Relaxed structures: amorphous P15Te50S35

A learned potential made each cell by melting and quenching, and DFT then relaxed it at 0 K.

A cell of the glass, with its volume free (P14S34Te48), relaxed in r2SCAN+rVV10:
96
Lattice="14.2491 0 0 0 14.2491 0 0 0 14.2491" pbc="T T T"
Te 11.152 2.101 0.022
P 1.805 8.654 0.133
Te 1.241 1.861 0.191
S 0.908 11.865 0.283
S 11.913 10.308 0.504
S 6.29 11.845 0.544
Te 13.234 0.291 0.601
S 3.162 7.279 0.574
S 6.282 6.359 0.831
P 8.41 11.836 0.777
Te 9.412 5.322 0.946
Te 5.95 8.729 1.053
Te 12.078 4.515 1.238
Te 5.273 2.954 1.293
Te 8.697 9.301 1.319
P 12.951 8.917 1.386
P 1.602 10.507 1.488
Te 1.214 3.803 2.025
S 11.919 7.527 2.393
Te 10.594 13.859 2.467
S 3.192 10.774 2.59
S 8.446 12.766 2.669
S 0.202 9.524 2.774
Te 5.644 5.264 3.024
Te 6.675 1.606 3.289
Te 2.944 14.197 3.28
Te 8.685 3.594 3.567
Te 3.053 6.501 3.609
Te 11.842 11.683 3.884
Te 8.232 7.643 4.202
Te 0.377 12.88 4.157
Te 11.674 4.43 4.427
Te 2.249 2.263 4.471
Te 13.421 1.026 4.703
Te 6.197 9.453 4.738
Te 13.64 6.459 4.799
Te 4.884 3.245 5.292
Te 10.776 8.876 5.44
S 8.733 0.335 5.454
Te 9.741 11.401 5.724
S 3.755 11.295 5.942
S 5.87 13.651 6.141
Te 3.29 5.643 6.251
Te 7.668 5.783 6.316
S 1.072 9.085 6.265
Te 0.494 4.872 6.795
P 7.686 0.314 7.16
Te 11.487 3.969 7.23
P 4.356 12.743 7.196
Te 7.253 9.978 7.254
S 2.465 13.758 7.393
Te 13.037 9.314 7.539
Te 13.55 1.216 7.63
S 7.135 2.105 7.862
Te 2.644 9.719 7.91
Te 10.514 6.366 8.214
Te 11.955 13.252 8.187
Te 6.509 7.501 8.27
S 2.555 2.741 8.519
S 8.392 13.313 8.531
S 10.972 10.293 8.771
S 5.019 11.821 8.991
S 5.456 4.792 9.126
Te 14.191 11.779 9.068
P 2.371 0.678 9.193
S 4.449 0.708 9.684
Te 12.768 6.745 9.823
S 1.402 8.354 9.767
Te 9.106 1.698 9.873
S 1.894 5.306 10.113
P 2.585 3.352 10.553
P 4.418 13.099 10.628
Te 13.469 2.322 10.697
S 8.967 3.987 10.737
S 4.692 8.522 10.707
P 4.72 4.103 10.796
P 11.42 9.979 10.766
Te 8.635 7.429 10.982
S 13.315 10.983 11.148
P 2.84 8.176 11.218
Te 11.373 0.758 11.436
S 2.766 12.663 11.499
Te 7.617 9.922 11.552
S 6.283 13.05 11.566
S 5.787 2.59 11.722
Te 9.824 11.654 11.761
Te 12.204 5.116 11.949
P 2.327 6.079 12.076
S 4.325 5.388 12.437
S 2.284 9.677 12.64
Te 7.641 3.793 12.773
Te 10.515 7.183 13.148
P 6.227 13.681 13.68
S 7.992 0.267 13.772
S 4.559 0.312 14.208
S 14.158 7.777 14.212

A cell of the glass, with its volume free (P16S35Te51), relaxed in r2SCAN+rVV10:
102
Lattice="14.6669 0 0 0 14.6669 0 0 0 14.6669" pbc="T T T"
Te 1.632 3.475 0.277
Te 4.342 7.884 0.324
S 0.7 13.619 0.323
S 6.741 7.602 0.379
Te 13.257 10.297 0.359
P 9.316 0.886 0.581
S 11.003 14.274 0.897
Te 0.444 5.865 1.4
S 7.701 0.216 1.469
S 9.959 2.697 1.516
Te 4.241 3.329 1.512
S 13.664 1.604 1.65
P 8.087 3.778 1.555
S 12.98 4.791 2.029
S 4.089 12.287 2.006
P 0.313 14.66 2.032
S 8.874 5.692 2.199
P 6.922 6.532 2.214
Te 2.113 10.877 2.359
P 12.096 0.455 2.565
S 6.831 3.139 2.94
S 8.997 9.039 2.935
S 13.441 13.493 2.944
S 1.839 0.465 3.119
Te 3.19 8.477 3.3
P 7.541 12.053 3.305
P 7.04 8.37 3.441
S 10.958 11.535 3.359
S 14.217 9.815 3.854
Te 3.112 3.548 4.011
S 11.649 7.573 4.031
P 9.257 10.843 4.028
S 5.625 14.389 3.988
P 12.828 4.414 4.09
P 4.445 12.593 4.078
S 11.09 3.585 4.449
S 8.751 0.524 4.498
S 5.972 11.144 4.459
S 14.433 3.422 4.824
Te 4.845 5.636 4.761
P 7.434 13.606 4.927
P 12.768 6.399 5.115
S 0.204 6.713 5.095
S 6.997 7.82 5.438
P 0.316 8.825 5.36
S 2.395 8.949 5.614
S 1.056 12.422 5.649
Te 12.469 0.295 5.999
S 9.158 10.582 6.047
Te 9.163 6.536 6.215
Te 11.748 10.1 6.424
Te 5.065 2.179 6.497
S 8.27 4.524 6.564
Te 9.483 0.869 6.842
S 1.673 0.655 6.907
Te 12.909 3.007 7.042
S 12.175 6.061 7.013
Te 3.475 6.163 7.071
S 4.556 13.036 7.096
S 14.267 9.307 7.197
P 0.851 13.418 7.292
P 3.259 11.404 7.61
Te 6.895 0.827 8.091
Te 0.624 2.267 8.398
Te 13.212 13.735 8.35
Te 4.417 3.946 8.58
P 5.702 12.63 8.848
Te 8.615 7.722 8.948
S 1.833 12.478 8.917
Te 11.109 9.64 8.992
S 4.64 10.745 9.092
Te 0.697 6.402 9.229
Te 9.865 12.386 9.494
Te 6.997 5.573 9.655
Te 10.4 0.495 10.035
Te 12.698 3.181 10.106
Te 1.953 8.73 10.215
Te 4.225 14.029 10.399
Te 8.478 3.355 10.538
Te 1.992 4.506 10.705
Te 11.746 5.674 10.908
Te 4.387 7.651 10.925
Te 7.933 11.368 11.259
Te 1.095 0.896 11.63
Te 14.094 13.392 11.569
Te 6.318 0.404 11.874
Te 2.25 11.528 12.424
Te 11.694 14.619 12.481
Te 4.538 2.422 12.649
Te 9.562 4.771 12.685
Te 10.135 8.273 12.776
Te 3.423 6.028 12.999
Te 4.921 10.959 12.994
Te 11.419 10.854 13.065
Te 13.652 5.928 13.185
Te 0.537 9.382 13.227
S 9.184 1.043 13.257
Te 8.551 11.981 13.908
Te 2.586 0.553 14.02
Te 5.939 13.231 14.249
S 7.339 3.937 14.388
Te 11.462 6.857 14.664

A cell of the glass, with its volume free (P14S34Te48), relaxed in r2SCAN+rVV10:
96
Lattice="14.3242 0 0 0 14.3242 0 0 0 14.3242" pbc="T T T"
Te 2.625 8.864 0.078
P 13.835 13.524 0.196
Te 9.464 2.899 0.52
Te 9.806 13.604 0.521
Te 7.035 13.72 0.54
S 12.483 0.563 0.649
S 4.086 14.281 1.148
S 0.981 13.195 1.548
Te 8.872 8.462 1.696
Te 7.094 2.066 1.752
S 13.315 4.063 1.838
Te 13.022 10.405 1.802
Te 3.759 5.213 1.969
Te 1.714 7.177 2.001
Te 6.035 7.401 2.114
Te 4.952 10.24 2.153
Te 9.918 4.797 2.684
Te 8.916 11.198 2.917
S 12.6 6.999 3.244
Te 7.242 4.792 3.29
P 13.203 2.503 3.361
Te 13.63 12.691 3.422
S 0.983 2.146 3.544
P 13.901 5.296 3.505
S 9.787 13.627 3.549
Te 4.464 1.611 4.083
P 8.039 0.083 4.362
S 8.753 2.076 4.839
S 12.887 4.022 4.877
S 11.501 9.307 4.877
Te 4.978 7.136 5.012
S 9.813 6.32 5.127
P 11.593 7.207 5.118
Te 3.548 13.604 5.271
Te 3.534 9.447 5.405
Te 9.313 10.172 5.426
Te 0.602 0.771 5.537
Te 5.76 11.678 5.484
S 1.394 8.03 5.648
S 12.212 12.455 5.901
Te 4.907 3.403 6.144
Te 2.378 4.533 6.334
S 1.024 11.218 6.254
P 0.069 9.314 6.54
S 8.292 13.843 6.525
S 12.824 6.713 6.595
P 9.241 1.342 6.734
S 11.136 1.337 7.166
P 13.713 12.193 7.185
Te 6.935 7.964 7.261
Te 1.121 2.572 7.691
S 8.012 2.658 7.911
S 0.153 13.754 8.147
S 11.432 9.64 8.322
Te 6.034 11.813 8.261
Te 11.983 4.305 8.5
Te 5.813 5.969 8.817
S 0.348 9.307 8.765
P 13.097 10.697 8.884
Te 9.803 6.3 9.112
Te 3.215 6.886 9.093
Te 3.514 11.25 9.08
S 5.475 0.801 9.448
P 7.437 1.697 9.7
S 8.636 14.307 9.654
Te 7.993 8.587 9.899
Te 9.719 10.782 9.893
Te 13.79 5.967 10.006
Te 11.604 2.096 10.152
S 3.816 3.643 10.518
S 12.963 11.716 10.535
S 2.495 0.535 10.647
Te 3.849 9.054 10.704
P 4.22 1.767 10.862
S 7.55 2.952 11.156
S 7.569 11.753 11.368
Te 0.439 4.051 11.714
P 8.088 13.748 11.708
Te 10.749 6.31 11.761
Te 11.413 9.074 12.184
Te 0.802 8.395 12.283
S 10.103 13.755 12.35
Te 12.282 3.209 12.575
P 2.276 13.85 12.552
S 5.095 1.203 12.685
S 0.214 14.313 12.67
S 2.779 12.012 12.752
Te 8.378 5.537 13.266
Te 5.912 7.123 13.272
Te 4.227 4.874 13.578
Te 8.545 9.979 13.714
P 3.385 0.969 13.936
Te 5.842 10.849 13.952
Te 13.075 7.718 14.053
S 12.864 11.694 14.053
S 2.265 2.571 14.176

A cell of the glass, with its volume free (P16S36Te52), relaxed in r2SCAN+rVV10:
104
Lattice="14.86 0 0 0 14.86 0 0 0 14.86" pbc="T T T"
S 10.006 0.905 0.036
Te 3.185 7.795 0.071
S 3.588 14.258 0.144
Te 12.338 6.971 0.172
Te 13.528 3.136 0.446
Te 7.122 10.544 0.531
S 7.821 3.435 0.718
Te 11.026 4.51 0.663
P 11.638 0.165 0.818
Te 3.515 3.13 0.84
Te 13.399 10.14 0.776
P 6.82 5.149 1.016
S 8.015 6.891 1.024
Te 10.527 9.972 1.207
S 0.447 13.237 1.329
S 6.124 0.268 1.398
Te 9.023 12.449 1.477
Te 1.32 1.714 1.746
S 12.695 1.526 2.049
S 11.527 13.503 2.128
P 7.179 7.231 2.995
P 0.965 12.43 3.027
Te 6.305 1.999 3.078
S 6.31 5.29 3.079
S 5.838 8.703 3.064
S 1.923 10.683 3.052
Te 3.161 7.201 3.232
Te 14.182 8.915 3.201
Te 11.739 7.652 3.258
Te 0.718 5.771 3.372
S 9.426 2.631 3.975
Te 1.358 3.167 4.126
S 14.047 12.466 4.209
S 2.153 13.796 4.244
S 8.59 7.246 4.367
P 9.332 0.535 4.57
Te 9.582 9.848 4.955
Te 4.646 1.312 5.147
P 11.211 2.853 5.089
S 11.334 0.734 5.358
Te 10.733 12.34 5.525
Te 6.94 10.312 5.825
S 0.075 11.814 5.925
Te 12.446 6.056 5.979
Te 6.337 14.141 5.971
Te 3.584 7.326 6.158
P 1.376 13.455 6.169
Te 0.633 6.976 6.296
S 0.192 0.35 6.44
S 8.283 0.608 6.449
S 9.195 5.025 6.465
Te 3.431 10.086 6.58
P 10.403 3.41 7.149
S 6.084 4.123 7.088
Te 11.416 8.189 7.59
S 2.667 13.129 7.581
S 12.162 4.369 7.807
P 7.658 5.301 7.864
S 7.264 7.174 8.054
Te 7.537 11.539 8.222
Te 10.356 12.785 8.227
S 3.474 2.89 8.284
Te 0.602 8.921 8.423
P 0.365 0.607 8.541
S 12.963 13.094 8.58
S 0.241 2.709 8.652
P 4.942 4.257 8.89
S 11.633 1.326 9.079
P 13.152 0.131 9.312
Te 4.325 10.098 9.305
S 6.557 1.186 9.416
S 8.183 4.249 9.632
Te 13.291 7.621 9.561
Te 9.762 10.214 9.705
Te 3.378 7.518 9.812
P 1.964 2.972 9.892
P 6.434 3.066 10.136
S 1.75 4.906 10.505
Te 8.716 0.22 10.691
Te 3.456 0.284 11.186
S 13.879 0.156 11.317
Te 10.961 5.501 11.293
Te 5.685 6.937 11.384
Te 5.179 13.007 11.432
Te 14.246 11.512 11.543
S 10.808 13.739 11.649
Te 9.276 7.949 11.827
Te 12.058 9.73 11.848
Te 1.475 9.856 12.005
S 6.165 3.355 12.05
Te 5.295 9.474 12.339
P 11.983 0.456 12.411
Te 13.43 5.834 12.61
Te 8 10.576 12.71
Te 7.212 14.203 12.856
Te 2.513 3.965 13.062
Te 9.251 4.329 13.341
Te 1.823 14.456 13.319
Te 10.778 11.583 13.676
S 12.973 14.435 14.12
Te 1.139 5.814 14.514
S 5.32 5.389 14.624
P 4.889 0.986 14.65
Te 1.764 10.198 14.793

A cell of the glass, with its volume free (P14S34Te48), relaxed in r2SCAN+rVV10:
96
Lattice="14.5448 0 0 0 14.5448 0 0 0 14.5448" pbc="T T T"
Te 6.955 5.687 0.002
S 12.595 8.423 0.144
Te 9.325 7.072 0.256
Te 1.042 13.966 0.534
S 1.524 8.411 0.589
Te 4.718 7.213 0.719
P 10.926 11.644 1.137
Te 4.204 1.713 1.164
S 10.589 13.779 1.175
Te 11.764 3.71 1.614
Te 6.914 1.755 2.113
Te 6.578 9.638 2.116
Te 14.524 4.036 2.254
Te 10.643 6.109 2.503
Te 13.95 13.946 2.729
Te 3.051 3.484 2.997
S 7.826 13.115 3.028
Te 3.887 12.59 3.074
P 9.736 13.941 3.121
Te 4.34 6.015 3.271
S 9.383 1.396 3.363
Te 8.734 10.844 3.421
S 11.709 9.153 3.568
Te 2.222 10.259 3.678
Te 8.24 5.164 4.292
S 0.87 7.71 4.263
Te 11.755 2.338 4.529
Te 5.647 8.563 4.492
S 10.854 13.054 4.481
Te 1.084 0.481 4.575
Te 14.52 3.106 4.864
Te 5.409 1.314 5.01
Te 8.159 7.707 5.446
P 12.338 9.057 5.398
Te 4.736 13.169 5.593
P 14.093 7.662 5.726
S 13.411 10.88 5.683
Te 5.846 4.517 5.853
S 13.34 5.888 6.182
Te 3.104 10.256 6.238
Te 11.915 0.531 6.714
Te 7.552 0.973 6.68
Te 7.664 10.729 6.776
S 11.107 8.5 6.912
S 1.503 11.676 7.437
Te 2.165 1.948 7.474
P 14.305 10.536 7.543
S 0.204 8.492 7.632
Te 2.536 4.685 7.735
Te 10.237 10.858 7.839
Te 7.115 3.415 8.036
Te 4.817 7.866 8.319
S 10.863 4.14 8.547
S 9.787 13.309 8.694
Te 5.838 10.365 8.917
Te 4.112 0.781 8.976
Te 0.14 5.181 8.959
S 8.628 7.235 9.028
Te 12.311 1.958 9.078
S 13.246 11.072 9.09
Te 6.541 6.258 9.762
S 6.59 13.29 9.811
Te 9.622 1.928 10.189
P 8.496 13.138 10.262
S 11.505 6.916 10.445
P 11.224 4.772 10.538
Te 12.921 13.984 10.709
S 3.129 10.94 10.934
P 9.475 7.152 11.013
Te 1.085 13.152 10.963
S 0.548 4.31 11.241
S 8.682 11.269 11.252
Te 2.681 0.799 11.365
S 9.276 5.038 11.403
S 3.752 5.503 11.513
S 9.148 0.01 11.684
S 1.056 7.484 11.733
S 11.482 9.993 11.879
P 1.865 5.578 12.245
Te 6.404 1.964 12.41
S 0.093 10.29 12.523
P 10.332 11.692 12.514
P 3.41 10.028 12.669
S 4.96 8.821 12.759
Te 12.444 1.137 12.883
S 6.176 12.437 13.098
Te 4.302 3.555 13.321
P 1.517 8.881 13.273
P 12.804 9.93 13.534
Te 0.368 1.761 13.815
S 1.728 5.097 14.147
Te 8.349 2.524 14.266
S 9.426 10.977 14.314
S 3.187 11.405 14.301
S 12.666 11.867 14.347
P 4.734 12.887 14.251

A cell of the glass, with its volume free (P16S36Te52), relaxed in r2SCAN+rVV10:
104
Lattice="14.8763 0 0 0 14.8763 0 0 0 14.8763" pbc="T T T"
S 6.863 7.855 0.186
S 6.549 14.475 0.208
S 9.008 4.57 0.303
P 5.685 12.581 0.343
S 14.416 3.731 0.403
Te 2.854 6.984 0.443
Te 12.246 10.579 0.414
Te 5.543 3.524 0.682
S 3.652 12.782 0.81
P 9.878 6.238 0.924
S 13.908 14.342 0.97
Te 9.635 0.526 1.423
P 8.187 7.561 1.611
Te 1.23 8.865 1.749
Te 13.676 7.461 1.793
Te 11.565 2.392 1.985
S 6.234 11.804 2.212
Te 4.422 1.321 2.26
S 9.111 9.299 2.424
S 11.073 6.047 2.5
Te 6.979 2.268 2.735
Te 1.431 4.34 2.768
Te 5.161 7.925 2.883
P 4.232 12.32 2.858
Te 11.96 11.816 2.955
P 7.227 6.457 3.329
Te 1.292 1.71 3.407
P 14.419 11.343 3.383
S 3.322 10.781 3.607
S 0.55 13.132 3.955
S 4.206 13.951 4.005
Te 13.476 1.153 4.243
Te 9.968 3.376 4.169
P 7.919 9.434 4.243
Te 13.361 4.379 4.794
S 8.206 7.424 4.915
Te 7.643 14.638 4.873
Te 13.46 7.207 5.079
Te 3.793 7.668 5.234
S 14.393 10.333 5.231
Te 2.62 5.14 5.327
Te 10.076 0.965 5.517
S 9.451 10.357 5.493
S 11.987 12.729 5.676
P 0.389 13.309 6.073
Te 4.568 2.262 6.271
S 14.446 0.281 6.512
P 13.579 11.874 6.46
S 6.274 11.134 6.6
Te 0.626 6.841 7.024
P 8.134 10.998 7.009
S 2.078 12.854 6.973
Te 6.155 0.183 7.165
Te 8.651 3.938 7.291
Te 13.239 3.59 7.471
Te 6.647 5.761 7.507
S 9.156 12.841 7.521
Te 11.371 7.15 7.726
Te 0.924 2.768 7.914
S 13.501 11.257 8.322
Te 4.812 3.937 8.497
S 8.702 9.627 8.543
Te 13.655 7.933 9.117
Te 1.757 5.055 9.386
P 8.942 13.089 9.587
Te 10.241 3.964 9.81
Te 1.139 12.444 9.767
Te 4.001 0.707 10.041
S 12.656 1.468 9.992
S 8.96 0.089 10.056
S 7.108 12.241 10.129
Te 10.053 6.682 10.188
P 7.434 10.15 10.163
S 10.596 11.964 10.241
S 5.741 9.272 10.292
Te 14.141 5.572 10.565
Te 3.533 12.976 11.057
Te 7.629 3.127 11.218
Te 1.763 8.388 11.252
Te 4.913 6.072 11.356
P 12.827 2.228 11.777
S 8.554 9.721 11.895
S 0.03 2.714 12.043
S 11.953 9.771 11.997
P 10.369 10.904 12.048
Te 14.265 12.45 12.125
S 11.658 3.794 12.265
Te 5.09 1.822 12.35
Te 3.43 4.128 12.738
Te 7.238 5.44 12.744
Te 2.939 10.162 12.945
Te 7.702 14.185 12.911
S 0.749 14.33 12.856
Te 1.144 6.413 13.227
S 12.395 0.793 13.306
S 6.107 11.536 13.639
Te 8.942 1.684 13.674
Te 12.917 6.919 14.001
P 0.365 2.355 14.138
Te 10.29 12.318 14.149
P 14.25 0.346 14.166
Te 0.424 10.709 14.202
S 10.535 7.538 14.309
S 2.261 1.86 14.377
